Relaxed structures from a DFT study of SiOCH(CH2N(CH3)2)(CH3) adsorbed on Si-terminated NiSi2(111)

They can include metastable forms and reference structures, such as a clean host or a free molecule. Learned potentials proposed many of the starting structures, and made any amorphous part.

A slab (C5H12NNi36OSi73), relaxed in rev-vdW-DF2 with the first 54 atoms held:
128
Lattice="11.5344 0 0 -5.7672 9.9891 0 0 0 30" pbc="T T F"
Si 0 2.22 6
Si 3.845 2.22 6
Si 7.69 2.22 6
Si -1.922 5.55 6
Si 1.922 5.55 6
Si 5.767 5.55 6
Si -3.845 8.879 6
Si 0 8.879 6
Si 3.845 8.879 6
Ni 1.922 1.11 6.785
Ni 5.767 1.11 6.785
Ni 9.612 1.11 6.785
Ni 0 4.44 6.785
Ni 3.845 4.44 6.785
Ni 7.69 4.44 6.785
Ni -1.922 7.769 6.785
Ni 1.922 7.769 6.785
Ni 5.767 7.769 6.785
Si 0 0 7.57
Si 3.845 0 7.57
Si 7.69 0 7.57
Si -1.922 3.33 7.57
Si 1.922 3.33 7.57
Si 5.767 3.33 7.57
Si -3.845 6.659 7.57
Si 0 6.659 7.57
Si 3.845 6.659 7.57
Si 1.922 1.11 9.139
Si 5.767 1.11 9.139
Si 9.612 1.11 9.139
Si 0 4.44 9.139
Si 3.845 4.44 9.139
Si 7.69 4.44 9.139
Si -1.922 7.769 9.139
Si 1.922 7.769 9.139
Si 5.767 7.769 9.139
Ni 0 0 9.924
Ni 3.845 0 9.924
Ni 7.69 0 9.924
Ni -1.922 3.33 9.924
Ni 1.922 3.33 9.924
Ni 5.767 3.33 9.924
Ni -3.845 6.659 9.924
Ni 0 6.659 9.924
Ni 3.845 6.659 9.924
Si 0 2.22 10.709
Si 3.845 2.22 10.709
Si 7.69 2.22 10.709
Si -1.922 5.55 10.709
Si 1.922 5.55 10.709
Si 5.767 5.55 10.709
Si -3.845 8.879 10.709
Si 0 8.879 10.709
Si 3.845 8.879 10.709
Si -1.887 3.309 12.272
Si 1.948 3.304 12.276
Si 5.799 3.305 12.279
Si -3.804 6.64 12.277
Si 0.027 6.641 12.275
Si 3.88 6.634 12.277
Si -5.726 9.975 12.28
Si -1.898 9.982 12.272
Si 1.955 9.974 12.272
Ni 5.808 5.523 13.048
Ni 0.016 8.874 13.039
Ni 3.887 8.865 13.045
Ni 0.032 2.198 13.083
Ni 3.869 2.208 13.085
Ni 7.731 2.196 13.063
Ni -1.881 5.524 13.062
Ni 1.952 5.517 13.051
Ni -3.8 8.859 13.071
Si 5.81 7.746 13.837
Si 1.949 7.753 13.766
Si 1.954 1.084 13.893
Si 5.8 1.097 13.854
Si 9.652 1.087 13.881
Si 0.038 4.412 13.873
Si 3.883 4.429 13.867
Si 7.733 4.414 13.851
Si -1.879 7.742 13.864
Si 7.757 2.194 15.444
Si -1.877 5.498 15.445
Si 1.946 5.503 15.433
Si 5.851 5.501 15.426
Si 0.035 8.864 15.415
Si 3.892 8.858 15.423
Si 0.052 2.189 15.485
Si 3.888 2.191 15.472
Si -3.752 8.829 15.464
Ni 1.958 7.74 16.019
Ni 5.833 7.728 16.131
Ni 9.674 1.049 16.209
Ni 1.965 1.055 16.212
Ni 5.829 1.089 16.16
Ni 0.053 4.404 16.198
Ni 3.896 4.445 16.184
Ni 7.745 4.397 16.164
Ni -1.835 7.71 16.181
Si 3.888 6.691 16.828
Si -1.877 3.29 16.92
Si 1.99 3.301 16.918
Si 5.815 3.301 16.896
Si -3.785 6.619 16.9
Si -1.842 9.939 16.928
Si 0.106 6.615 16.98
Si 1.973 9.938 16.956
Si 5.805 9.898 16.964
Si 1.632 8.004 18.441
O 3.462 7.254 18.492
H 0.759 1.795 19.121
H 5.41 7.181 19.102
N 5.76 9.81 19.117
H 10.512 1.679 19.232
H -4.366 8.211 19.195
H -3.67 9.845 19.248
H 3.674 9.595 19.288
C 4.47 7.584 19.51
C -0.075 1.236 19.567
C -4.503 9.222 19.602
C 4.573 9.106 19.704
H 3.984 5.784 20.593
H -0.006 1.278 20.667
H -4.502 9.192 20.705
C 4.094 6.859 20.791
H 4.591 9.323 20.787
H 3.144 7.242 21.193
H 4.878 7 21.549

A slab (C5H12NNi36OSi73), relaxed in rev-vdW-DF2 with the first 54 atoms held:
128
Lattice="11.5344 0 0 -5.7672 9.9891 0 0 0 30" pbc="T T F"
Si 0 2.22 6
Si 3.845 2.22 6
Si 7.69 2.22 6
Si -1.922 5.55 6
Si 1.922 5.55 6
Si 5.767 5.55 6
Si -3.845 8.879 6
Si 0 8.879 6
Si 3.845 8.879 6
Ni 1.922 1.11 6.785
Ni 5.767 1.11 6.785
Ni 9.612 1.11 6.785
Ni 0 4.44 6.785
Ni 3.845 4.44 6.785
Ni 7.69 4.44 6.785
Ni -1.922 7.769 6.785
Ni 1.922 7.769 6.785
Ni 5.767 7.769 6.785
Si 0 0 7.57
Si 3.845 0 7.57
Si 7.69 0 7.57
Si -1.922 3.33 7.57
Si 1.922 3.33 7.57
Si 5.767 3.33 7.57
Si -3.845 6.659 7.57
Si 0 6.659 7.57
Si 3.845 6.659 7.57
Si 1.922 1.11 9.139
Si 5.767 1.11 9.139
Si 9.612 1.11 9.139
Si 0 4.44 9.139
Si 3.845 4.44 9.139
Si 7.69 4.44 9.139
Si -1.922 7.769 9.139
Si 1.922 7.769 9.139
Si 5.767 7.769 9.139
Ni 0 0 9.924
Ni 3.845 0 9.924
Ni 7.69 0 9.924
Ni -1.922 3.33 9.924
Ni 1.922 3.33 9.924
Ni 5.767 3.33 9.924
Ni -3.845 6.659 9.924
Ni 0 6.659 9.924
Ni 3.845 6.659 9.924
Si 0 2.22 10.709
Si 3.845 2.22 10.709
Si 7.69 2.22 10.709
Si -1.922 5.55 10.709
Si 1.922 5.55 10.709
Si 5.767 5.55 10.709
Si -3.845 8.879 10.709
Si 0 8.879 10.709
Si 3.845 8.879 10.709
Si -1.878 3.302 12.271
Si 1.94 3.31 12.276
Si 5.801 3.314 12.274
Si -3.803 6.635 12.278
Si 0.035 6.645 12.277
Si 3.874 6.638 12.276
Si -5.737 9.962 12.27
Si -1.894 9.975 12.277
Si 1.957 9.972 12.276
Ni 3.868 2.21 13.041
Ni 7.736 2.202 13.047
Ni 0.031 2.179 13.089
Ni -1.868 5.513 13.064
Ni 1.947 5.53 13.061
Ni 5.805 5.534 13.055
Ni -3.81 8.859 13.054
Ni 0.033 8.866 13.071
Ni 3.876 8.858 13.055
Si 5.801 1.106 13.81
Si 3.875 4.423 13.848
Si 7.736 4.415 13.842
Si -1.886 7.736 13.83
Si 5.801 7.756 13.85
Si 1.966 1.083 13.881
Si 9.641 1.077 13.892
Si 0.051 4.398 13.894
Si 1.96 7.749 13.856
Si 3.872 2.195 15.427
Si 7.765 2.187 15.428
Si -1.818 5.504 15.449
Si 5.824 5.524 15.425
Si -3.812 8.823 15.43
Si 3.916 8.834 15.444
Si 0.042 2.149 15.492
Si 1.966 5.547 15.459
Si 0.055 8.872 15.451
Ni 5.806 1.156 16.091
Ni 3.882 4.421 16.148
Ni 7.775 4.418 16.14
Ni -1.858 7.721 16.116
Ni 9.639 1.05 16.22
Ni 1.983 1.051 16.195
Ni 0.1 4.367 16.215
Ni 5.823 7.718 16.16
Ni 1.971 7.767 16.154
Si 5.84 3.347 16.801
Si -1.865 3.288 16.897
Si -3.769 6.633 16.878
Si 0.065 6.627 16.943
Si 3.885 6.64 16.894
Si -5.714 9.932 16.935
Si -1.861 9.915 16.927
Si 2.037 3.25 16.991
Si 1.913 9.962 17.037
Si 5.692 0.324 18.422
H 4.803 3.233 18.901
H 2.989 1.261 19.133
H 0.016 3.393 19.144
H 0.59 1.698 19.19
N 2.122 3.165 19.167
H 1.55 5.191 19.199
H 3.306 4.922 19.322
C 0.766 2.715 19.571
C 2.326 4.551 19.645
O 5.419 1.413 19.663
C 3.103 2.175 19.739
C 4.592 2.577 19.774
H 0.689 2.717 20.671
H 2.243 4.591 20.744
H 2.771 1.938 20.767
H 6.095 3.513 20.997
C 5.023 3.279 21.053
H 4.473 4.214 21.218
H 4.857 2.615 21.916

A slab (C5H12NNi36OSi73), relaxed in rev-vdW-DF2 with the first 54 atoms held:
128
Lattice="11.5344 0 0 -5.7672 9.9891 0 0 0 30" pbc="T T F"
Si 0 2.22 6
Si 3.845 2.22 6
Si 7.69 2.22 6
Si -1.922 5.55 6
Si 1.922 5.55 6
Si 5.767 5.55 6
Si -3.845 8.879 6
Si 0 8.879 6
Si 3.845 8.879 6
Ni 1.922 1.11 6.785
Ni 5.767 1.11 6.785
Ni 9.612 1.11 6.785
Ni 0 4.44 6.785
Ni 3.845 4.44 6.785
Ni 7.69 4.44 6.785
Ni -1.922 7.769 6.785
Ni 1.922 7.769 6.785
Ni 5.767 7.769 6.785
Si 0 0 7.57
Si 3.845 0 7.57
Si 7.69 0 7.57
Si -1.922 3.33 7.57
Si 1.922 3.33 7.57
Si 5.767 3.33 7.57
Si -3.845 6.659 7.57
Si 0 6.659 7.57
Si 3.845 6.659 7.57
Si 1.922 1.11 9.139
Si 5.767 1.11 9.139
Si 9.612 1.11 9.139
Si 0 4.44 9.139
Si 3.845 4.44 9.139
Si 7.69 4.44 9.139
Si -1.922 7.769 9.139
Si 1.922 7.769 9.139
Si 5.767 7.769 9.139
Ni 0 0 9.924
Ni 3.845 0 9.924
Ni 7.69 0 9.924
Ni -1.922 3.33 9.924
Ni 1.922 3.33 9.924
Ni 5.767 3.33 9.924
Ni -3.845 6.659 9.924
Ni 0 6.659 9.924
Ni 3.845 6.659 9.924
Si 0 2.22 10.709
Si 3.845 2.22 10.709
Si 7.69 2.22 10.709
Si -1.922 5.55 10.709
Si 1.922 5.55 10.709
Si 5.767 5.55 10.709
Si -3.845 8.879 10.709
Si 0 8.879 10.709
Si 3.845 8.879 10.709
Si -1.883 3.298 12.272
Si 1.944 3.312 12.278
Si 5.801 3.317 12.277
Si -3.815 6.638 12.276
Si 0.037 6.639 12.272
Si 3.878 6.64 12.272
Si -5.744 9.964 12.273
Si -1.897 9.976 12.277
Si 1.962 9.975 12.276
Ni 3.871 2.21 13.047
Ni -1.883 5.509 13.039
Ni 0.044 8.865 13.044
Ni 0.034 2.179 13.09
Ni 7.73 2.208 13.065
Ni 1.958 5.535 13.065
Ni 5.802 5.537 13.065
Ni -3.826 8.862 13.055
Ni 3.876 8.853 13.078
Si 5.802 1.098 13.829
Si 0.041 4.407 13.848
Si -1.887 7.741 13.768
Si 1.969 1.082 13.883
Si 9.638 1.08 13.896
Si 3.883 4.426 13.854
Si 7.728 4.424 13.863
Si 1.958 7.75 13.873
Si 5.799 7.752 13.879
Si 3.89 2.224 15.427
Si -1.858 5.495 15.412
Si 1.989 5.52 15.446
Si -3.814 8.83 15.443
Si 0.064 8.846 15.418
Si 0.05 2.163 15.48
Si 7.747 2.223 15.455
Si 5.8 5.52 15.45
Si 3.9 8.838 15.475
Ni -1.865 7.728 16.02
Ni 5.811 1.104 16.118
Ni 2.008 1.048 16.208
Ni 9.633 1.063 16.217
Ni 0.067 4.395 16.153
Ni 3.889 4.416 16.17
Ni 7.745 4.448 16.177
Ni 1.957 7.75 16.199
Ni 5.821 7.734 16.204
Si -1.875 3.32 16.921
Si 1.975 3.289 16.9
Si 5.825 3.318 16.889
Si 0.038 6.622 16.93
Si 3.885 6.634 16.932
Si -1.806 9.918 16.863
Si -5.713 9.957 16.937
Si -3.763 6.679 16.978
Si 1.883 9.958 16.961
Si -1.784 7.289 18.432
O -1.468 9.191 18.512
H 5.785 1.526 18.997
N 7.233 0.034 19.276
H 8.189 1.925 19.299
H 9.29 0.528 19.37
H 0.898 7.984 19.444
H 3.356 1.556 19.563
H 2.639 8.301 19.552
C 5.951 0.674 19.68
C 8.329 0.921 19.725
C 1.65 8.678 19.844
C -1.094 9.83 19.775
H 2.596 0.118 20.289
C 3.519 0.712 20.251
H -0.954 8.981 20.468
H 6.093 1.093 20.696
H 8.335 0.987 20.828
H 1.581 8.709 20.948
H 3.723 1.111 21.255

A slab (C5H12NNi36OSi73), relaxed in rev-vdW-DF2 with the first 54 atoms held:
128
Lattice="11.5344 0 0 -5.7672 9.9891 0 0 0 30" pbc="T T F"
Si 0 2.22 6
Si 3.845 2.22 6
Si 7.69 2.22 6
Si -1.922 5.55 6
Si 1.922 5.55 6
Si 5.767 5.55 6
Si -3.845 8.879 6
Si 0 8.879 6
Si 3.845 8.879 6
Ni 1.922 1.11 6.785
Ni 5.767 1.11 6.785
Ni 9.612 1.11 6.785
Ni 0 4.44 6.785
Ni 3.845 4.44 6.785
Ni 7.69 4.44 6.785
Ni -1.922 7.769 6.785
Ni 1.922 7.769 6.785
Ni 5.767 7.769 6.785
Si 0 0 7.57
Si 3.845 0 7.57
Si 7.69 0 7.57
Si -1.922 3.33 7.57
Si 1.922 3.33 7.57
Si 5.767 3.33 7.57
Si -3.845 6.659 7.57
Si 0 6.659 7.57
Si 3.845 6.659 7.57
Si 1.922 1.11 9.139
Si 5.767 1.11 9.139
Si 9.612 1.11 9.139
Si 0 4.44 9.139
Si 3.845 4.44 9.139
Si 7.69 4.44 9.139
Si -1.922 7.769 9.139
Si 1.922 7.769 9.139
Si 5.767 7.769 9.139
Ni 0 0 9.924
Ni 3.845 0 9.924
Ni 7.69 0 9.924
Ni -1.922 3.33 9.924
Ni 1.922 3.33 9.924
Ni 5.767 3.33 9.924
Ni -3.845 6.659 9.924
Ni 0 6.659 9.924
Ni 3.845 6.659 9.924
Si 0 2.22 10.709
Si 3.845 2.22 10.709
Si 7.69 2.22 10.709
Si -1.922 5.55 10.709
Si 1.922 5.55 10.709
Si 5.767 5.55 10.709
Si -3.845 8.879 10.709
Si 0 8.879 10.709
Si 3.845 8.879 10.709
Si -1.891 3.31 12.275
Si 1.958 3.308 12.274
Si 5.8 3.314 12.276
Si -3.811 6.637 12.277
Si 0.036 6.642 12.276
Si 3.883 6.654 12.277
Si -5.749 9.965 12.271
Si -1.901 9.965 12.278
Si 1.951 9.976 12.27
Ni 0.03 2.191 13.047
Ni 1.969 5.536 13.041
Ni 3.88 2.195 13.056
Ni 7.727 2.203 13.056
Ni -1.883 5.529 13.073
Ni 5.807 5.536 13.063
Ni -3.836 8.852 13.064
Ni 0.033 8.86 13.051
Ni 3.866 8.872 13.091
Si 1.95 1.083 13.841
Si 5.812 1.089 13.848
Si 0.05 4.413 13.81
Si 3.888 4.424 13.846
Si -1.897 7.756 13.828
Si 9.644 1.1 13.893
Si 7.725 4.417 13.86
Si 1.95 7.747 13.879
Si 5.779 7.745 13.895
Si 0.039 2.172 15.428
Si 3.901 2.182 15.425
Si 7.721 2.182 15.444
Si 1.994 5.539 15.427
Si -3.832 8.812 15.448
Si 0.04 8.879 15.428
Si -1.849 5.504 15.452
Si 5.852 5.513 15.458
Si 3.864 8.878 15.492
Ni 1.967 1.048 16.142
Ni 0.127 4.385 16.093
Ni 3.919 4.416 16.146
Ni -1.891 7.739 16.113
Ni 5.803 1.087 16.159
Ni 9.654 1.117 16.22
Ni 7.771 4.399 16.161
Ni 1.946 7.745 16.197
Ni 5.759 7.719 16.215
Si 2.008 3.261 16.798
Si 5.835 3.305 16.893
Si -3.8 6.621 16.942
Si 0.009 6.643 16.926
Si -1.878 9.937 16.875
Si -5.725 9.96 16.894
Si 1.953 9.973 16.932
Si -1.832 3.35 17.037
Si 3.825 6.598 16.989
Si -0.547 4.903 18.425
H 2.419 4.213 18.905
H 1.619 6.774 19.133
H 4.953 8.278 19.143
H 5.741 6.052 19.201
N 3.701 6.569 19.17
H 3.198 8.63 19.19
H 4.631 4.665 19.328
C 4.799 5.7 19.649
C 3.99 7.969 19.572
O 0.534 4.59 19.663
C 2.352 6.217 19.741
C 1.956 4.726 19.777
H 4.878 5.755 20.747
H 4.032 8.037 20.671
H 2.313 6.625 20.768
H 2.018 2.962 21.008
C 2.347 4.009 21.06
H 3.432 4.022 21.227
H 1.853 4.487 21.92

A slab (C5H12NNi36OSi73), relaxed in rev-vdW-DF2 with the first 54 atoms held:
128
Lattice="11.5344 0 0 -5.7672 9.9891 0 0 0 30" pbc="T T F"
Si 0 2.22 6
Si 3.845 2.22 6
Si 7.69 2.22 6
Si -1.922 5.55 6
Si 1.922 5.55 6
Si 5.767 5.55 6
Si -3.845 8.879 6
Si 0 8.879 6
Si 3.845 8.879 6
Ni 1.922 1.11 6.785
Ni 5.767 1.11 6.785
Ni 9.612 1.11 6.785
Ni 0 4.44 6.785
Ni 3.845 4.44 6.785
Ni 7.69 4.44 6.785
Ni -1.922 7.769 6.785
Ni 1.922 7.769 6.785
Ni 5.767 7.769 6.785
Si 0 0 7.57
Si 3.845 0 7.57
Si 7.69 0 7.57
Si -1.922 3.33 7.57
Si 1.922 3.33 7.57
Si 5.767 3.33 7.57
Si -3.845 6.659 7.57
Si 0 6.659 7.57
Si 3.845 6.659 7.57
Si 1.922 1.11 9.139
Si 5.767 1.11 9.139
Si 9.612 1.11 9.139
Si 0 4.44 9.139
Si 3.845 4.44 9.139
Si 7.69 4.44 9.139
Si -1.922 7.769 9.139
Si 1.922 7.769 9.139
Si 5.767 7.769 9.139
Ni 0 0 9.924
Ni 3.845 0 9.924
Ni 7.69 0 9.924
Ni -1.922 3.33 9.924
Ni 1.922 3.33 9.924
Ni 5.767 3.33 9.924
Ni -3.845 6.659 9.924
Ni 0 6.659 9.924
Ni 3.845 6.659 9.924
Si 0 2.22 10.709
Si 3.845 2.22 10.709
Si 7.69 2.22 10.709
Si -1.922 5.55 10.709
Si 1.922 5.55 10.709
Si 5.767 5.55 10.709
Si -3.845 8.879 10.709
Si 0 8.879 10.709
Si 3.845 8.879 10.709
Si -1.898 3.306 12.276
Si 1.953 3.306 12.279
Si 5.803 3.31 12.272
Si -3.817 6.642 12.275
Si 0.036 6.635 12.277
Si 3.885 6.641 12.277
Si -5.743 9.985 12.273
Si -1.889 9.976 12.272
Si 1.963 9.976 12.279
Ni 1.964 5.523 13.048
Ni -3.826 8.877 13.038
Ni 0.043 8.867 13.044
Ni 0.022 2.212 13.089
Ni 3.887 2.197 13.064
Ni 7.72 2.199 13.084
Ni -1.892 5.519 13.051
Ni 5.81 5.525 13.061
Ni 3.889 8.861 13.069
Si 1.965 7.746 13.839
Si -1.893 7.754 13.767
Si 1.954 1.1 13.851
Si 5.807 1.087 13.884
Si 9.641 1.085 13.895
Si 0.038 4.434 13.877
Si 3.889 4.415 13.851
Si 7.73 4.413 13.874
Si 5.812 7.745 13.857
Si 3.912 2.198 15.445
Si -1.894 5.508 15.436
Si 2.004 5.504 15.427
Si 5.814 5.498 15.442
Si -3.805 8.87 15.411
Si 0.05 8.858 15.423
Si 0.039 2.199 15.477
Si 7.738 2.19 15.487
Si 3.936 8.835 15.46
Ni -1.88 7.744 16.019
Ni 1.99 7.73 16.133
Ni 5.826 1.05 16.214
Ni 1.98 1.096 16.155
Ni 9.649 1.058 16.215
Ni 3.9 4.4 16.164
Ni 7.742 4.406 16.197
Ni 0.051 4.457 16.201
Ni 5.859 7.716 16.17
Si -1.856 3.305 16.921
Si 1.97 3.304 16.897
Si 5.813 3.291 16.926
Si 3.918 6.624 16.881
Si 0.054 6.709 16.872
Si -5.688 9.942 16.924
Si -3.741 6.617 16.969
Si -1.879 9.946 16.953
Si 1.949 9.886 16.97
Si -2.249 8.017 18.424
O -0.451 7.299 18.533
H 8.509 1.725 19.09
H 2.097 6.469 19.094
H 3.327 8.164 19.128
N 1.92 9.762 19.125
H 4.024 9.796 19.224
H 6.729 1.667 19.253
H -0.154 9.686 19.419
C 7.671 1.197 19.567
C 3.199 9.159 19.57
C 0.351 7.627 19.715
C 0.725 9.122 19.778
C 1.398 6.551 19.938
H 0.894 5.581 20.052
H -0.391 7.557 20.534
H 7.775 1.248 20.663
H 3.22 9.094 20.671
H 1.971 6.758 20.853
H 0.83 9.345 20.857
